Relaxed point defects in C15H16Mg12Br24 (P3)

Each is one defect in a periodic cell, named by the atoms that it adds and removes. Nearby atoms may have rearranged, and its site needn't be the most stable one. Unless it was free, the lattice is the bulk crystal's, which may come from another functional.

Mg in place of one C atom (Br72C44H48Mg37, charge +2), loosely relaxed in r2SCAN+rVV10:
201
Lattice="9.9998 5.7734 0 0 11.5468 0 0 0 30.6063" pbc="T T T"
H 2.792 4.6 0.02
H 7.168 5.219 0.034
H 6.324 10.324 0.008
H 0.43 5.27 0.095
H 4.658 6.052 0.057
H 2.378 6.821 0.114
H 9.036 6.874 0.056
H 8.574 9.428 0.059
H 6.07 12.672 0.118
H 9.962 13.459 0.074
H 7.669 14.314 0.107
H 9.492 15.98 0.089
H 8.093 11.836 0.172
C 3.095 2.128 0.601
C 3.657 10.781 0.704
C 5.258 3.586 1.045
C 1.344 11.832 0.965
C 0.858 2.799 1.065
C 2.826 4.443 1.112
C 7.133 5.245 1.138
C 6.645 7.72 1.072
C 4.251 8.507 1.057
C 1.849 9.31 1.082
C 6.193 10.231 1.107
C 0.46 5.246 1.2
C 4.729 6.063 1.161
C 2.365 6.869 1.219
C 9.016 6.895 1.163
C 8.542 9.385 1.163
C 5.849 12.692 1.234
C 9.987 13.482 1.18
C 7.646 14.337 1.215
C 9.507 15.976 1.196
C 1.892 1.676 1.324
C 8.114 11.839 1.28
C 3.799 3.249 1.361
C 4.709 9.977 1.407
C 2.368 10.774 1.383
H 4.819 12.496 1.486
C 1.416 4.122 1.596
C 5.701 4.961 1.574
C 7.581 6.629 1.59
C 5.233 7.459 1.569
C 2.849 8.282 1.602
C 9.479 8.274 1.614
C 0.459 9.092 1.633
C 7.1 9.091 1.568
C 6.217 14.09 1.639
C 0.001 0.039 1.655
C 3.334 5.777 1.723
C 0.936 6.622 1.672
C 9.053 10.729 1.696
C 8.585 13.234 1.704
C 8.089 15.717 1.66
C 6.691 11.561 1.753
H 2.126 1.663 2.395
H 3.753 2.99 2.429
H 4.563 10.088 2.489
H 2.533 10.852 2.467
H 1.436 4.04 2.694
H 5.71 4.909 2.674
H 7.526 6.662 2.692
H 5.27 7.519 2.668
H 9.506 8.293 2.713
H 2.88 8.358 2.701
H 7.058 9.035 2.667
H 0.508 9.064 2.731
H 6.14 14.157 2.735
H 0.898 6.645 2.772
H 9.087 10.675 2.797
H 8.638 13.276 2.804
H 8.061 15.731 2.763
C 0.13 0.087 3.185
C 3.352 5.703 3.253
C 6.563 11.541 3.278
H 0.614 0.995 3.539
H 3.855 4.803 3.614
H 0.705 10.799 3.586
H 5.514 11.559 3.589
H 2.351 5.687 3.676
H 9.151 5.819 3.665
H 3.874 6.551 3.696
H 7.027 10.666 3.73
H 7.035 12.414 3.724
Br 2.214 7.713 6.043
Br 8.877 7.716 6.044
Br 8.911 11.542 6.042
Br 8.885 15.381 6.03
Br 2.213 3.819 6.054
Br 5.586 5.768 6.051
Br 5.542 9.593 6.053
Br 2.258 11.544 6.052
Br 5.543 13.494 6.058
Mg 0.002 3.846 7.586
Mg 3.338 5.771 7.561
Mg 0.004 7.698 7.577
Mg 6.672 7.693 7.591
Mg 3.335 9.618 7.593
Mg 0.005 11.547 7.551
Mg 6.671 11.544 7.564
Mg 3.335 13.47 7.601
Mg 6.675 15.398 7.588
Br 1.107 1.915 9.03
Br 4.445 3.859 9.031
Br 1.121 5.775 9.024
Br 7.796 5.77 9.027
Br 4.443 7.688 9.031
Br 1.107 9.63 9.024
Br 7.778 9.631 9.029
Br 4.459 11.545 9.032
Br 7.782 13.466 9.024
Br 2.221 3.846 12.283
Br 5.556 5.771 12.284
Br 2.222 7.695 12.283
Br 8.888 7.696 12.284
Br 5.555 9.619 12.284
Br 2.222 11.544 12.283
Br 8.888 11.544 12.283
Br 5.556 13.469 12.283
Br 8.888 15.393 12.283
Mg 3.334 1.924 13.778
Mg 0.001 3.848 13.778
Mg 3.334 5.773 13.777
Mg 0.001 7.697 13.778
Mg 6.668 7.697 13.779
Mg 3.334 9.621 13.779
Mg 0 11.546 13.778
Mg 6.667 11.546 13.778
Mg 6.667 15.395 13.778
Br 1.112 1.925 15.266
Br 4.445 3.849 15.266
Br 1.112 5.774 15.266
Br 7.779 5.774 15.267
Br 4.445 7.698 15.266
Br 1.112 9.623 15.266
Br 7.779 9.623 15.266
Br 4.445 11.547 15.266
Br 7.778 13.472 15.267
Br 2.221 3.832 18.539
Br 5.556 5.758 18.542
Br 2.222 7.683 18.541
Br 8.886 7.681 18.544
Br 5.553 9.607 18.545
Br 2.22 11.532 18.545
Br 8.885 11.531 18.539
Br 5.554 13.455 18.543
Br 8.885 15.38 18.543
Mg 3.334 5.761 19.993
Mg 6.666 7.686 20
Mg 3.333 9.611 19.997
Mg 9.999 9.61 19.993
Mg 6.667 11.535 19.996
Mg 3.333 13.46 19.996
Mg 9.999 13.46 19.992
Mg 6.666 15.384 19.999
Mg 9.998 17.309 19.999
Br 1.113 1.919 21.519
Br 4.446 3.844 21.517
Br 1.112 5.766 21.51
Br 7.779 5.767 21.52
Br 4.447 7.692 21.518
Br 1.113 9.616 21.516
Br 7.78 9.618 21.518
Br 4.446 11.542 21.518
Br 7.781 13.465 21.518
Br 2.237 3.836 24.708
Br 2.222 7.59 24.694
Br 8.976 11.495 24.708
Br 5.574 5.7 24.803
Br 8.922 7.645 24.777
Br 5.576 9.583 24.784
Br 2.272 11.473 24.752
Br 5.606 13.412 24.76
Br 8.921 15.332 24.772
Mg 3.327 1.936 26.056
Mg 3.298 9.446 26.092
Mg 6.827 11.494 26.106
Mg 0.034 3.801 26.209
Mg 3.345 5.725 26.212
Mg 0.042 7.637 26.212
Mg 6.707 7.634 26.233
Mg 0.019 11.486 26.208
Mg 6.724 15.346 26.232
Br 1.194 1.859 27.719
Br 1.15 5.717 27.749
Br 4.453 7.655 27.732
Br 1.18 9.571 27.726
Br 7.813 9.595 27.735
Br 4.522 11.494 27.704
Br 4.462 3.718 27.769
Br 7.817 5.719 27.773
Br 7.811 13.391 27.755
Mg 4.34 12.475 29.98
H 2.807 2.468 30.186
H 3.562 10.487 30.243
H 1.185 11.773 30.48
H 0.753 2.882 30.576
H 5.395 3.6 30.552
H 6.655 7.702 30.572
H 4.222 8.413 30.566
H 1.79 9.214 30.591

Mg in place of one C atom (Br72C44H48Mg37, charge +1, atomic moments summing to 0.7 μB), loosely relaxed in r2SCAN+rVV10:
201
Lattice="9.9998 5.7734 0 0 11.5468 0 0 0 30.6063" pbc="T T T"
H 2.78 4.691 0.049
H 6.632 7.695 0.018
H 4.235 8.343 0.023
H 1.776 9.159 0.01
H 6.339 10.302 0.024
H 7.16 5.234 0.061
H 0.418 5.298 0.129
H 4.65 6.073 0.119
H 9.016 6.891 0.059
H 8.557 9.434 0.085
H 6.03 12.667 0.107
H 9.959 13.453 0.112
H 7.671 14.316 0.117
H 9.488 15.961 0.094
H 2.374 6.834 0.178
H 8.08 11.841 0.192
C 3.097 2.212 0.42
C 3.687 10.715 0.593
C 1.36 11.838 0.881
C 0.859 2.808 1.044
C 5.252 3.604 1.028
C 2.828 4.483 1.133
C 6.644 7.714 1.126
C 4.266 8.483 1.117
C 1.847 9.318 1.1
C 6.189 10.217 1.121
C 1.901 1.694 1.195
C 7.131 5.25 1.166
C 0.451 5.256 1.234
C 4.73 6.064 1.223
C 9.022 6.901 1.167
C 8.537 9.385 1.189
C 5.819 12.691 1.218
C 9.977 13.486 1.219
C 7.634 14.338 1.225
C 9.509 15.977 1.201
C 3.774 3.285 1.286
C 2.361 6.886 1.284
C 2.372 10.761 1.291
C 8.095 11.843 1.301
C 4.707 9.933 1.382
H 4.776 12.506 1.459
C 0.024 0.045 1.619
C 1.411 4.128 1.598
C 5.698 4.954 1.599
C 7.593 6.627 1.618
C 5.236 7.441 1.637
C 2.842 8.287 1.646
C 9.487 8.279 1.616
C 7.101 9.089 1.599
C 6.191 14.09 1.622
C 0.923 6.625 1.717
C 0.454 9.092 1.65
C 9.039 10.732 1.718
C 8.567 13.234 1.724
C 8.088 15.717 1.67
C 3.32 5.786 1.772
C 6.661 11.559 1.754
H 2.201 1.653 2.251
H 3.721 2.94 2.331
H 4.526 10.122 2.449
H 2.573 10.914 2.361
H 1.431 4.019 2.695
H 5.712 4.873 2.698
H 7.557 6.653 2.722
H 5.282 7.503 2.737
H 9.526 8.295 2.716
H 2.865 8.391 2.745
H 7.06 9.047 2.7
H 6.099 14.164 2.717
H 0.87 6.645 2.818
H 0.494 9.077 2.75
H 9.068 10.68 2.821
H 8.607 13.281 2.825
H 8.066 15.731 2.773
C 0.205 11.653 3.146
C 3.339 5.688 3.3
C 6.522 11.55 3.279
H 0.697 1.023 3.471
H 0.8 10.824 3.529
H 3.833 4.774 3.637
H 5.47 11.558 3.581
H 2.334 5.674 3.719
H 9.24 5.835 3.655
H 6.989 10.679 3.737
H 6.986 12.433 3.717
H 3.865 6.53 3.751
Br 2.21 3.82 6.092
Br 5.581 5.768 6.086
Br 2.213 7.712 6.079
Br 8.878 7.713 6.068
Br 5.542 9.598 6.089
Br 2.251 11.545 6.088
Br 8.902 11.545 6.069
Br 5.542 13.495 6.092
Br 8.886 15.385 6.057
Mg 0.004 0.002 7.553
Mg 3.333 1.925 7.608
Mg 6.673 3.853 7.59
Mg 3.334 5.771 7.568
Mg 0.002 7.701 7.577
Mg 6.671 7.694 7.592
Mg 3.332 9.62 7.599
Mg 9.998 9.62 7.587
Mg 6.667 11.547 7.568
Br 1.113 5.776 9.044
Br 7.794 5.773 9.047
Br 1.104 9.631 9.045
Br 7.776 9.631 9.048
Br 7.782 13.47 9.042
Br 1.104 1.917 9.054
Br 4.445 3.861 9.057
Br 4.443 7.691 9.053
Br 4.457 11.546 9.058
Br 2.222 3.846 12.287
Br 5.556 5.771 12.289
Br 2.222 7.696 12.288
Br 8.888 7.695 12.288
Br 5.556 9.619 12.288
Br 2.222 11.544 12.288
Br 8.888 11.544 12.288
Br 5.556 13.47 12.288
Br 8.888 15.393 12.288
Mg 0 -0.001 13.776
Mg 3.334 1.924 13.776
Mg 0.001 3.849 13.776
Mg 6.668 3.849 13.777
Mg 3.334 5.773 13.775
Mg 0.001 7.697 13.776
Mg 6.667 7.697 13.777
Mg 3.334 9.622 13.776
Mg 6.667 11.546 13.776
Br 1.113 1.925 15.269
Br 4.446 3.85 15.269
Br 1.113 5.774 15.269
Br 7.779 5.774 15.27
Br 4.446 7.699 15.269
Br 1.112 9.624 15.27
Br 7.779 9.624 15.27
Br 4.446 11.548 15.27
Br 7.779 13.473 15.27
Br 2.226 3.829 18.516
Br 5.56 5.756 18.518
Br 2.226 7.68 18.514
Br 8.891 7.679 18.518
Br 5.558 9.604 18.519
Br 2.225 11.528 18.518
Br 8.891 11.528 18.514
Br 5.559 13.453 18.517
Br 8.891 15.379 18.516
Mg 0.004 3.831 19.985
Mg 3.339 5.757 19.984
Mg 0.004 7.681 19.982
Mg 6.672 7.681 19.991
Mg 3.338 9.605 19.987
Mg 0.004 11.529 19.99
Mg 6.672 11.53 19.986
Mg 3.338 13.454 19.986
Mg 6.672 15.38 19.988
Br 1.117 1.908 21.492
Br 4.451 3.833 21.489
Br 1.118 5.758 21.482
Br 7.784 5.757 21.494
Br 4.45 7.682 21.492
Br 1.117 9.604 21.49
Br 7.786 9.607 21.492
Br 4.453 11.532 21.49
Br 7.786 13.456 21.488
Br 2.249 3.825 24.701
Br 2.244 7.591 24.707
Br 2.278 11.462 24.734
Br 8.986 11.486 24.712
Br 5.622 13.413 24.728
Br 5.6 5.714 24.775
Br 8.931 7.637 24.763
Br 5.598 9.566 24.76
Br 8.938 15.323 24.768
Mg 3.328 9.462 26.125
Mg 6.822 11.487 26.12
Mg 3.347 13.47 26.076
Mg 0.05 3.786 26.224
Mg 3.373 5.713 26.223
Mg 0.057 7.628 26.236
Mg 6.72 7.63 26.244
Mg 0.037 11.481 26.219
Mg 6.727 15.343 26.229
Br 4.531 11.495 27.638
Br 1.198 1.851 27.691
Br 4.481 3.75 27.711
Br 1.166 5.702 27.739
Br 4.473 7.652 27.726
Br 1.187 9.564 27.72
Br 7.825 9.584 27.726
Br 7.823 13.386 27.734
Br 7.832 5.71 27.755
Mg 4.26 12.393 30.026
H 2.714 2.708 30.117
H 3.57 10.276 30.186
H 1.153 11.754 30.404
H 5.416 3.643 30.54
H 0.707 2.934 30.563

Mg in place of one H atom (Br72C45H47Mg37, charge +1), relaxed in r2SCAN+rVV10:
201
Lattice="9.9998 5.7734 0 0 11.5468 0 0 0 30.6063" pbc="T T T"
H 2.874 4.482 0.038
H 4.684 6.014 0.03
H 2.449 6.814 0.024
H 9.114 6.819 0.033
H 6.201 10.252 0.031
H 1.344 11.791 0.04
H 8.011 11.788 0.023
H 5.78 12.584 0.038
H 9.54 16.03 0.024
C -0.001 7.696 1.02
C 6.666 7.696 1.028
C 3.332 13.469 1.044
C 0.948 2.748 1.1
C 5.239 3.575 1.097
C 0.475 5.22 1.074
C 7.14 5.22 1.077
C 4.75 6.043 1.137
C 2.389 6.864 1.13
C 9.055 6.864 1.139
C 4.284 8.523 1.079
C 1.906 9.347 1.075
C 8.573 9.346 1.078
C 6.192 10.182 1.138
C 3.809 10.993 1.101
C 8.083 11.816 1.129
C 7.616 14.296 1.073
C 9.524 15.955 1.13
C 2.86 4.409 1.151
C 1.415 11.817 1.153
C 5.721 12.636 1.151
C 1.919 1.657 1.542
C 3.809 3.28 1.539
C 0.938 6.603 1.52
C 7.604 6.602 1.526
C 5.249 7.431 1.526
C 2.856 8.254 1.549
C 0.476 9.055 1.52
C 7.144 9.055 1.526
C 9.054 10.717 1.548
C 4.269 12.378 1.542
C 8.583 13.203 1.519
C 8.087 15.664 1.548
C 1.42 4.121 1.56
C 5.722 4.947 1.56
C 9.518 8.253 1.563
C 4.757 9.888 1.563
C 2.385 10.713 1.562
C 6.193 14.027 1.559
C 3.333 5.776 1.677
C 9.995 5.769 1.679
C 6.67 11.542 1.677
H 1.969 1.697 2.648
H 3.82 3.217 2.646
H 0.868 6.635 2.619
H 7.533 6.632 2.626
H 5.313 7.475 2.625
H 0.483 8.978 2.619
H 7.152 8.978 2.626
H 4.211 12.401 2.647
H 8.647 13.247 2.618
H 8.052 15.635 2.649
H 1.379 4.104 2.661
H 5.766 4.932 2.662
H 2.851 8.297 2.651
H 9.508 8.297 2.664
H 4.724 9.855 2.664
H 2.42 10.684 2.663
H 9.096 10.699 2.65
H 6.2 14.069 2.66
C 3.333 5.784 3.214
C 6.678 11.54 3.215
C 9.988 17.31 3.216
H 0.438 0.894 3.625
H 3.888 4.942 3.625
H 2.322 5.728 3.619
H 8.976 5.699 3.614
H 3.789 6.689 3.613
H 0.543 10.69 3.621
H 7.24 10.695 3.615
H 5.671 11.472 3.625
H 7.133 12.444 3.617
Br 2.209 3.823 6.049
Br 5.578 5.767 6.052
Br 2.206 7.713 6.054
Br 8.872 7.712 6.054
Br 5.542 9.597 6.051
Br 2.243 11.542 6.052
Br 8.911 11.542 6.054
Br 5.54 13.486 6.052
Br 8.875 15.371 6.052
Mg 3.332 5.772 7.53
Mg 9.998 5.771 7.53
Mg 6.666 11.545 7.529
Mg -0.001 7.695 7.566
Mg 6.665 7.695 7.565
Mg 3.331 9.62 7.563
Mg 9.998 9.619 7.563
Mg 3.331 13.468 7.562
Mg 6.665 15.392 7.563
Br 1.107 1.916 9.029
Br 4.437 3.858 9.026
Br 1.121 5.772 9.029
Br 7.787 5.77 9.029
Br 4.44 7.691 9.03
Br 1.105 9.633 9.029
Br 7.771 9.633 9.027
Br 4.453 11.546 9.029
Br 7.773 13.463 9.03
Br 2.222 3.848 12.282
Br 5.555 5.773 12.282
Br 2.222 7.698 12.282
Br 8.889 7.697 12.282
Br 5.555 9.622 12.281
Br 2.221 11.546 12.282
Br 8.888 11.547 12.281
Br 5.555 13.472 12.282
Br 8.887 15.395 12.281
Mg -0.001 0 13.764
Mg 3.333 1.925 13.765
Mg 0 3.849 13.765
Mg 6.667 3.849 13.765
Mg 3.333 5.773 13.764
Mg 0 7.698 13.764
Mg 6.667 7.698 13.764
Mg 3.333 9.622 13.765
Mg 6.667 11.547 13.764
Br 1.112 1.925 15.26
Br 4.445 3.85 15.259
Br 1.111 5.775 15.26
Br 7.778 5.774 15.26
Br 4.445 7.699 15.259
Br 1.112 9.624 15.26
Br 7.778 9.623 15.259
Br 4.444 11.548 15.26
Br 7.778 13.472 15.26
Br 2.219 3.845 18.523
Br 5.556 5.772 18.526
Br 2.221 7.694 18.52
Br 8.883 7.692 18.526
Br 5.552 9.616 18.526
Br 2.219 11.543 18.522
Br 8.886 11.542 18.521
Br 5.553 13.466 18.522
Br 8.884 15.394 18.52
Mg 3.33 1.923 19.981
Mg 6.664 3.85 19.984
Mg 3.332 5.773 19.983
Mg 9.994 5.772 19.984
Mg 6.663 7.698 19.995
Mg 3.332 9.62 19.984
Mg 9.994 9.621 19.984
Mg 6.664 11.544 19.984
Mg 9.998 13.471 19.975
Br 1.107 1.926 21.496
Br 4.442 3.851 21.495
Br 1.109 5.777 21.488
Br 7.775 5.775 21.506
Br 4.443 7.699 21.506
Br 1.109 9.624 21.488
Br 7.776 9.625 21.505
Br 4.442 11.55 21.496
Br 7.778 13.474 21.489
Br 2.189 3.873 24.716
Br 2.197 7.686 24.711
Br 2.195 11.499 24.721
Br 8.89 11.549 24.714
Br 5.589 13.46 24.716
Br 8.885 15.368 24.71
Br 5.537 5.742 24.807
Br 8.9 7.686 24.805
Br 5.533 9.626 24.806
Mg 3.327 13.464 25.983
Mg 3.286 5.814 26.204
Mg 3.285 9.559 26.212
Mg 9.964 9.671 26.21
Mg 6.722 11.544 26.202
Mg 9.991 13.461 26.212
Mg 6.722 15.378 26.211
Mg 9.966 17.251 26.203
Mg 6.658 7.688 26.282
Br 1.178 1.912 27.733
Br 4.397 3.785 27.734
Br 7.785 5.746 27.744
Br 1.099 5.767 27.721
Br 4.413 7.683 27.742
Br 1.096 9.614 27.722
Br 7.777 9.641 27.749
Br 4.405 11.606 27.733
Br 7.773 13.457 27.72
Mg 3.326 13.462 29.538
H 0 7.695 30.517
H 6.667 7.695 30.525
H 0.927 2.753 30.593
H 5.256 3.589 30.591
H 0.48 5.199 30.573
H 7.135 5.206 30.577
H 4.275 8.535 30.578
H 8.588 9.346 30.578
H 1.921 9.358 30.575
H 3.814 10.969 30.594
H 7.599 14.301 30.572

Mg in place of one H atom (Br72C45H47Mg37, charge -1), relaxed in r2SCAN+rVV10:
201
Lattice="9.9998 5.7734 0 0 11.5468 0 0 0 30.6063" pbc="T T T"
C 3.343 13.465 0.923
C 0.943 2.758 0.967
C 5.24 3.583 0.993
C 2.857 4.421 1.035
C 0.474 5.231 0.983
C 7.139 5.229 1.033
C 6.663 7.706 0.99
C 4.281 8.53 1.016
C 1.901 9.352 1.012
C 8.566 9.352 1.008
C 3.809 11.012 0.996
C 9.993 13.479 0.974
C 7.616 14.306 1.023
C 4.748 6.053 1.08
C 2.387 6.874 1.071
C 9.05 6.87 1.08
C 6.188 10.19 1.079
C 1.411 11.821 1.054
C 8.082 11.825 1.065
C 5.711 12.641 1.065
C 9.521 15.963 1.089
C 1.914 1.669 1.405
C 3.805 3.29 1.411
C 1.42 4.124 1.445
C 4.271 12.383 1.449
C 5.715 4.948 1.492
C 0.935 6.606 1.454
C 7.602 6.611 1.484
C 5.244 7.44 1.479
C 2.854 8.263 1.491
C 9.526 8.263 1.474
C 0.476 9.063 1.473
C 7.142 9.069 1.48
C 4.745 9.904 1.48
C 2.387 10.726 1.467
C 9.058 10.723 1.465
C 8.577 13.209 1.473
C 6.183 14.034 1.473
C 8.085 15.672 1.509
C 0 0.008 1.619
C 3.327 5.775 1.606
C 6.666 11.554 1.61
H 1.958 1.741 2.516
H 3.801 3.223 2.523
H 1.386 4.086 2.548
H 5.745 4.907 2.596
H 0.864 6.617 2.555
H 7.537 6.638 2.586
H 5.297 7.485 2.58
H 2.852 8.307 2.594
H 9.549 8.316 2.577
H 0.494 8.983 2.574
H 7.16 9.008 2.584
H 4.684 9.877 2.584
H 2.429 10.702 2.576
H 9.127 10.694 2.566
H 8.629 13.238 2.577
H 6.168 14.099 2.577
H 8.045 15.642 2.612
C 3.317 5.758 3.147
C 6.698 11.546 3.148
C 0.014 0.014 3.159
H 2.303 5.71 3.546
H 7.556 10.997 3.539
H 0.527 0.889 3.562
H 3.852 4.896 3.551
H 9.004 5.783 3.574
H 3.789 6.649 3.561
H 0.524 10.687 3.567
H 5.822 11.053 3.577
Mg 3.897 12.628 3.583
H 6.758 12.554 3.565
Br 2.205 3.819 6.136
Br 5.57 5.746 6.16
Br 2.203 7.68 6.161
Br 8.87 7.682 6.166
Br 5.529 9.605 6.173
Br 2.141 11.465 6.228
Br 8.901 11.53 6.169
Br 5.632 13.48 6.229
Br 8.877 15.358 6.196
Mg 0.006 3.826 7.648
Mg 3.323 5.741 7.621
Mg 6.653 7.686 7.63
Mg 3.322 13.439 7.572
Mg 3.301 9.588 7.687
Mg 6.684 11.527 7.684
Mg 9.998 13.448 7.685
Mg 6.689 15.38 7.722
Mg 9.973 17.279 7.711
Br 1.119 1.923 9.142
Br 4.413 3.827 9.131
Br 1.117 5.749 9.15
Br 4.438 7.664 9.139
Br 7.777 9.598 9.149
Br 4.431 11.539 9.133
Br 7.759 5.776 9.179
Br 1.092 9.551 9.22
Br 7.819 13.433 9.22
Br 2.224 3.851 12.362
Br 5.557 5.775 12.362
Br 2.225 7.696 12.365
Br 8.892 7.7 12.363
Br 5.558 9.625 12.357
Br 2.223 11.549 12.361
Br 8.893 11.545 12.364
Br 5.558 13.475 12.36
Br 8.889 15.398 12.367
Mg 0.003 0.004 13.845
Mg 3.336 1.93 13.841
Mg 0.004 3.854 13.846
Mg 6.669 3.854 13.845
Mg 3.335 5.778 13.845
Mg 0.004 7.701 13.844
Mg 6.67 7.703 13.842
Mg 3.336 9.627 13.841
Mg 6.67 11.552 13.841
Br 1.114 1.931 15.34
Br 4.449 3.856 15.339
Br 1.116 5.781 15.343
Br 7.779 5.783 15.339
Br 4.452 7.707 15.338
Br 1.117 9.63 15.34
Br 7.779 9.629 15.338
Br 4.449 11.555 15.336
Br 7.781 13.478 15.339
Br 2.222 3.85 18.535
Br 5.557 5.774 18.534
Br 2.223 7.7 18.535
Br 8.89 7.699 18.535
Br 5.556 9.624 18.535
Br 2.223 11.548 18.535
Br 8.89 11.547 18.535
Br 5.556 13.472 18.534
Br 8.89 15.398 18.535
Mg 0.001 0.002 20.022
Mg 3.334 1.927 20.022
Mg 0.001 3.851 20.022
Mg 6.668 3.851 20.022
Mg 3.335 5.776 20.022
Mg 0.001 7.7 20.022
Mg 6.668 7.7 20.021
Mg 3.334 9.625 20.022
Mg 6.668 11.549 20.022
Br 1.112 1.927 21.512
Br 4.446 3.852 21.513
Br 1.112 5.776 21.512
Br 7.779 5.777 21.512
Br 4.445 7.701 21.513
Br 1.112 9.626 21.512
Br 7.779 9.626 21.512
Br 4.446 11.55 21.511
Br 7.778 13.474 21.512
Br 2.222 3.847 24.756
Br 5.56 5.775 24.755
Br 2.224 7.703 24.76
Br 8.887 7.699 24.754
Br 5.556 9.62 24.755
Br 2.223 11.546 24.757
Br 8.89 11.547 24.76
Br 5.557 13.477 24.756
Br 8.887 15.397 24.756
Mg 0.002 0.003 26.245
Mg 3.338 5.776 26.244
Mg 6.668 7.703 26.246
Mg 0.002 3.849 26.254
Mg 6.666 3.852 26.257
Mg 0.001 7.704 26.253
Mg 3.338 9.631 26.262
Mg 6.664 11.553 26.251
Mg 3.338 13.471 26.259
Br 1.111 1.921 27.734
Br 4.441 3.861 27.738
Br 1.12 5.782 27.736
Br 7.782 5.786 27.738
Br 4.453 7.697 27.737
Br 1.108 9.633 27.74
Br 7.775 9.631 27.736
Br 4.455 11.556 27.736
Br 7.783 13.476 27.741
H 3.332 1.93 30.407
H 0.914 2.764 30.47
H 5.27 3.598 30.495
H 2.877 4.513 30.539
H 0.474 5.229 30.486
H 7.149 5.215 30.535
H 6.665 7.704 30.489
H 4.272 8.522 30.518
H 1.907 9.347 30.514
H 8.559 9.347 30.511
H 3.798 10.955 30.486
H 9.986 13.485 30.474
H 7.62 14.317 30.525
H 4.687 6.034 30.581
H 2.448 6.828 30.574
H 9.097 6.804 30.583
H 6.207 10.256 30.581
H 1.325 11.776 30.555
H 8.008 11.809 30.569
H 5.818 12.59 30.556
H 9.532 16.031 30.591
